Relaxed crystal structures

Fe4Ti2O9 (C2/c), relaxed in r2SCAN+U:
{"group": "C2/c", "cell": {"a": 8.772, "b": 5.112, "c": 14.044, "beta": 92.21}, "sites": [["Fe", "8f", 0.0036, 0.0044, 0.149], ["Fe", "8f", 0.1645, 0.4931, 0.1924], ["Ti", "8f", 0.1669, 0.4991, 0.9788], ["O", "4e", 0, 0.3204, 0.25], ["O", "8f", 0.0146, 0.3704, 0.5794], ["O", "8f", 0.1585, 0.1598, 0.7467], ["O", "8f", 0.1814, 0.1671, 0.422], ["O", "8f", 0.1826, 0.2012, 0.0784]]}

Fe4Ga2O9 (Cc), relaxed in r2SCAN+U:
{"group": "Cc", "cell": {"a": 9.554, "b": 5.039, "c": 12.497, "beta": 93.63}, "sites": [["Fe", "4a", 0, 0.0008, 0], ["Fe", "4a", 0.051, 0.0001, 0.2368], ["Fe", "4a", 0.1668, 0.5003, 0.8323], ["Fe", "4a", 0.3318, 0.9995, 0.6666], ["Ga", "4a", 0.2196, 0.5002, 0.5684], ["Ga", "4a", 0.3865, 0.0005, 0.4041], ["O", "4a", 0.0244, 0.1963, 0.8685], ["O", "4a", 0.0759, 0.3526, 0.4702], ["O", "4a", 0.1427, 0.1573, 0.1003], ["O", "4a", 0.1927, 0.307, 0.6989], ["O", "4a", 0.2451, 0.149, 0.3045], ["O", "4a", 0.3084, 0.3432, 0.934], ["O", "4a", 0.357, 0.1979, 0.5332], ["O", "4a", 0.4082, 0.349, 0.1361], ["O", "4a", 0.4739, 0.1514, 0.7681]]}
